Relaxed crystal structures

Ba2CoWO6 (Fm-3m), relaxed in PBE:
{"group": "Fm-3m", "cell": {"a": 8.154}, "sites": [["Ba", "8c", 0.25, 0.25, 0.25], ["Co", "4a", 0, 0, 0], ["W", "4b", 0.5, 0.5, 0.5], ["O", "24e", 0.2614, 0, 0]]}

La2CoMnO6 (Fm-3m), relaxed in PBE:
{"group": "Fm-3m", "cell": {"a": 7.696}, "sites": [["La", "8c", 0.25, 0.25, 0.25], ["Co", "4a", 0, 0, 0], ["Mn", "4b", 0.5, 0.5, 0.5], ["O", "24e", 0.2508, 0, 0]]}

La2NiMnO6 (Fm-3m), relaxed in PBE:
{"group": "Fm-3m", "cell": {"a": 7.74}, "sites": [["La", "8c", 0.25, 0.25, 0.25], ["Ni", "4a", 0, 0, 0], ["Mn", "4b", 0.5, 0.5, 0.5], ["O", "24e", 0.2551, 0, 0]]}

Ba2NiIrO6 (Fm-3m), relaxed in PBE:
{"group": "Fm-3m", "cell": {"a": 8.093}, "sites": [["Ba", "8c", 0.25, 0.25, 0.25], ["Ni", "4a", 0, 0, 0], ["Ir", "4b", 0.5, 0.5, 0.5], ["O", "24e", 0.257, 0, 0]]}

Sr2NiIrO6 (Fm-3m), relaxed in PBE:
{"group": "Fm-3m", "cell": {"a": 7.914}, "sites": [["Sr", "8c", 0.25, 0.25, 0.25], ["Ni", "4a", 0, 0, 0], ["Ir", "4b", 0.5, 0.5, 0.5], ["O", "24e", 0.2542, 0, 0]]}

Ba2NiRhO6 (Fm-3m), relaxed in PBE:
{"group": "Fm-3m", "cell": {"a": 8.056}, "sites": [["Ba", "8c", 0.25, 0.25, 0.25], ["Ni", "4a", 0, 0, 0], ["Rh", "4b", 0.5, 0.5, 0.5], ["O", "24e", 0.2547, 0, 0]]}

Sr2CrNbO6 (Fm-3m), relaxed in PBE:
{"group": "Fm-3m", "cell": {"a": 7.926}, "sites": [["Sr", "8c", 0.25, 0.25, 0.25], ["Cr", "4a", 0, 0, 0], ["Nb", "4b", 0.5, 0.5, 0.5], ["O", "24e", 0.2488, 0, 0]]}

Sr2MnTiO6 (Fm-3m), relaxed in PBE:
{"group": "Fm-3m", "cell": {"a": 7.749}, "sites": [["Sr", "8c", 0.25, 0.25, 0.25], ["Mn", "4a", 0, 0, 0], ["Ti", "4b", 0.5, 0.5, 0.5], ["O", "24e", 0.2464, 0, 0]]}

Sr2MnPtO6 (Fm-3m), relaxed in PBE:
{"group": "Fm-3m", "cell": {"a": 7.861}, "sites": [["Sr", "8c", 0.25, 0.25, 0.25], ["Mn", "4a", 0, 0, 0], ["Pt", "4b", 0.5, 0.5, 0.5], ["O", "24e", 0.2444, 0, 0]]}

Ba2FeOsO6 (Fm-3m), relaxed in PBE:
{"group": "Fm-3m", "cell": {"a": 8.107}, "sites": [["Ba", "8c", 0.25, 0.25, 0.25], ["Fe", "4a", 0, 0, 0], ["Os", "4b", 0.5, 0.5, 0.5], ["O", "24e", 0.2569, 0, 0]]}

Pb2NiIrO6 (R3m), relaxed in PBE:
{"group": "R3m", "cell": {"a": 5.635, "c": 13.963}, "sites": [["Pb", "3a", 0, 0, 0], ["Pb", "3a", 0, 0, 0.4979], ["Ni", "3a", 0, 0, 0.2365], ["Ir", "3a", 0, 0, 0.7293], ["O", "9b", 0.1676, 0.8324, 0.8041], ["O", "9b", 0.1744, 0.8256, 0.3093]]}
